Relaxed structures from a DFT study of Al at the Σ17 (410)[001] symmetric tilt grain boundary in fcc Cu

They can include metastable forms and reference structures, such as a clean host or a free molecule. Learned potentials proposed many of the starting structures, and made any amorphous part.

A bicrystal and its third vector (AlCu161), relaxed in r2SCAN:
162
Lattice="5.3635 -7.3714 -0.0001 5.3635 7.3714 0.0001 0.0001 0.0002 24.0168" pbc="T T T"
Cu 3.58 -4.215 0.002
Cu 7.159 -4.215 -0.002
Cu 1.795 -2.365 -0.001
Cu 5.369 -2.367 -0.001
Cu 8.943 -2.365 -0.001
Cu 3.583 -0.562 -0.001
Cu 7.153 -0.562 -0.001
Cu 5.369 3.159 -0.001
Cu 5.368 6.81 -0.001
Cu 5.369 -5.793 1.154
Cu 3.581 1.577 1.154
Cu 7.155 1.577 1.154
Cu 1.794 -0.207 1.534
Cu 5.368 -0.208 1.538
Cu 8.943 -0.206 1.534
Cu 3.581 -2.044 1.858
Cu 7.156 -2.044 1.858
Cu 5.368 5.326 1.856
Cu 5.368 -3.66 2.2
Cu 3.58 3.711 2.201
Cu 7.157 3.711 2.201
Cu 1.793 2.005 2.743
Cu 5.368 2.004 2.745
Cu 8.944 2.005 2.743
Cu 5.368 -7.18 3.212
Cu 3.581 0.192 3.216
Cu 7.156 0.192 3.216
Cu 1.793 -1.552 3.624
Cu 5.368 -1.551 3.627
Cu 8.944 -1.552 3.624
Cu 3.581 -3.252 4.035
Cu 7.155 -3.252 4.036
Cu 5.368 4.119 4.034
Cu 5.368 -4.969 4.45
Cu 3.58 2.402 4.45
Cu 7.157 2.402 4.449
Cu 5.368 0.649 4.912
Cu 1.793 0.65 4.909
Cu 8.944 0.65 4.909
Cu 3.58 -1.101 5.371
Cu 7.156 -1.101 5.37
Cu 5.369 6.272 5.365
Cu 5.368 -2.828 5.796
Cu 3.58 4.544 5.794
Cu 7.157 4.544 5.794
Cu 3.58 -4.549 6.202
Cu 7.157 -4.549 6.202
Cu 5.368 2.822 6.2
Cu 5.369 -6.275 6.628
Cu 3.581 1.095 6.629
Cu 7.156 1.096 6.629
Cu 1.791 -0.652 7.085
Cu 5.368 -0.657 7.088
Cu 8.946 -0.651 7.084
Cu 3.579 -2.408 7.549
Cu 7.158 -2.408 7.548
Cu 5.369 4.965 7.54
Cu 5.369 -4.125 7.959
Cu 3.583 3.247 7.963
Cu 7.154 3.247 7.963
Cu 1.794 1.548 8.375
Cu 5.368 1.545 8.372
Cu 8.943 1.548 8.375
Cu 3.58 -0.2 8.781
Cu 7.157 -0.199 8.781
Cu 5.368 7.178 8.784
Cu 1.785 -2.005 9.247
Cu 8.952 -2.004 9.244
Cu 5.369 -2.012 9.257
Cu 3.569 -3.716 9.797
Cu 7.168 -3.716 9.796
Cu 5.368 3.658 9.802
Cu 5.369 -5.328 10.147
Cu 3.587 2.032 10.141
Cu 7.15 2.033 10.142
Cu 1.793 0.204 10.464
Cu 5.369 0.199 10.461
Cu 8.944 0.205 10.464
Cu 3.565 -1.578 10.845
Cu 7.175 -1.578 10.846
Cu 5.367 5.793 10.85
Cu 5.369 -6.812 12.007
Al 5.369 -3.155 12.006
Cu 3.584 0.556 12.007
Cu 7.154 0.557 12.007
Cu 1.811 2.351 12.007
Cu 5.368 2.353 12.007
Cu 8.926 2.352 12.007
Cu 3.602 4.208 12.025
Cu 7.133 4.208 12.01
Cu 3.566 -1.577 13.169
Cu 7.171 -1.576 13.169
Cu 5.371 5.796 13.167
Cu 1.793 0.206 13.55
Cu 5.368 0.201 13.554
Cu 8.944 0.205 13.55
Cu 5.369 -5.327 13.866
Cu 3.587 2.033 13.873
Cu 7.15 2.033 13.873
Cu 3.57 -3.715 14.217
Cu 7.167 -3.715 14.217
Cu 5.369 3.659 14.212
Cu 1.786 -2.004 14.769
Cu 5.368 -2.012 14.758
Cu 8.952 -2.005 14.767
Cu 3.58 -0.198 15.234
Cu 7.157 -0.199 15.234
Cu 5.369 7.18 15.231
Cu 1.794 1.549 15.639
Cu 5.369 1.546 15.643
Cu 8.943 1.549 15.639
Cu 5.369 -4.125 16.056
Cu 3.583 3.248 16.052
Cu 7.154 3.248 16.052
Cu 3.58 -2.408 16.466
Cu 7.158 -2.408 16.466
Cu 5.369 4.966 16.473
Cu 1.791 -0.651 16.93
Cu 5.368 -0.656 16.926
Cu 8.946 -0.651 16.929
Cu 5.368 -6.274 17.386
Cu 3.581 1.096 17.386
Cu 7.156 1.096 17.386
Cu 3.58 -4.548 17.813
Cu 7.157 -4.548 17.813
Cu 5.369 2.823 17.814
Cu 5.369 -2.828 18.218
Cu 3.58 4.544 18.22
Cu 7.157 4.544 18.22
Cu 3.58 -1.1 18.644
Cu 7.157 -1.1 18.644
Cu 5.368 6.273 18.649
Cu 5.369 0.65 19.103
Cu 1.793 0.651 19.105
Cu 8.944 0.651 19.105
Cu 5.368 -4.968 19.565
Cu 3.58 2.403 19.565
Cu 7.157 2.403 19.565
Cu 3.581 -3.251 19.979
Cu 7.155 -3.251 19.979
Cu 5.368 4.12 19.981
Cu 1.793 -1.551 20.391
Cu 5.368 -1.55 20.388
Cu 8.944 -1.551 20.391
Cu 5.368 -7.179 20.803
Cu 3.581 0.193 20.799
Cu 7.156 0.193 20.798
Cu 1.793 2.006 21.272
Cu 5.369 2.005 21.27
Cu 8.944 2.006 21.271
Cu 5.368 -3.659 21.814
Cu 3.58 3.711 21.814
Cu 7.157 3.711 21.814
Cu 3.581 -2.043 22.157
Cu 7.156 -2.043 22.157
Cu 5.368 5.327 22.159
Cu 1.794 -0.206 22.481
Cu 5.369 -0.207 22.477
Cu 8.943 -0.206 22.481
Cu 5.367 -5.792 22.861
Cu 3.581 1.578 22.86
Cu 7.156 1.578 22.86

A bicrystal and its third vector (AlCu53), relaxed in r2SCAN:
54
Lattice="3.5757 0 0 -1.7878 7.3714 0.0001 -0.0003 0.0004 24.0245" pbc="T T T"
Cu 1.79 3.175 0.001
Cu 0.003 5.021 0
Cu 1.791 6.826 0
Cu 0.003 1.591 1.155
Cu 0.003 7.178 1.538
Cu 1.791 5.341 1.856
Cu 0.003 3.724 2.202
Cu 1.791 2.018 2.742
Cu 0.003 0.204 3.217
Cu 0.003 5.831 3.626
Cu 1.791 4.129 4.035
Cu 0.003 2.41 4.447
Cu 1.791 0.657 4.912
Cu 1.791 6.276 5.369
Cu 0.003 4.547 5.792
Cu 1.791 2.823 6.201
Cu 0.003 1.095 6.629
Cu 0.003 6.718 7.082
Cu 1.791 4.958 7.543
Cu 0.003 3.238 7.957
Cu 1.791 1.541 8.376
Cu 1.791 7.167 8.776
Cu 0.002 5.357 9.242
Cu 1.79 3.648 9.795
Cu 0.002 2.024 10.149
Cu 1.791 0.194 10.457
Cu 1.79 5.793 10.844
Cu 0.002 0.541 12.012
Cu 1.79 2.322 12.012
Al 0.002 4.208 12.014
Cu 1.79 5.795 13.181
Cu 1.79 0.195 13.567
Cu 0.002 2.026 13.874
Cu 1.79 3.649 14.229
Cu 0.002 5.359 14.783
Cu 1.79 7.168 15.249
Cu 1.79 1.543 15.649
Cu 0.002 3.24 16.067
Cu 1.79 4.959 16.481
Cu 0.002 6.719 16.942
Cu 0.003 1.097 17.396
Cu 1.79 2.825 17.823
Cu 0.002 4.548 18.232
Cu 1.79 6.278 18.655
Cu 1.79 0.659 19.113
Cu 0.003 2.411 19.577
Cu 1.79 4.13 19.989
Cu 0.002 5.833 20.398
Cu 0.003 0.205 20.808
Cu 1.79 2.019 21.282
Cu 0.003 3.726 21.822
Cu 1.791 5.342 22.167
Cu 0.002 7.18 22.486
Cu 0.003 1.593 22.87
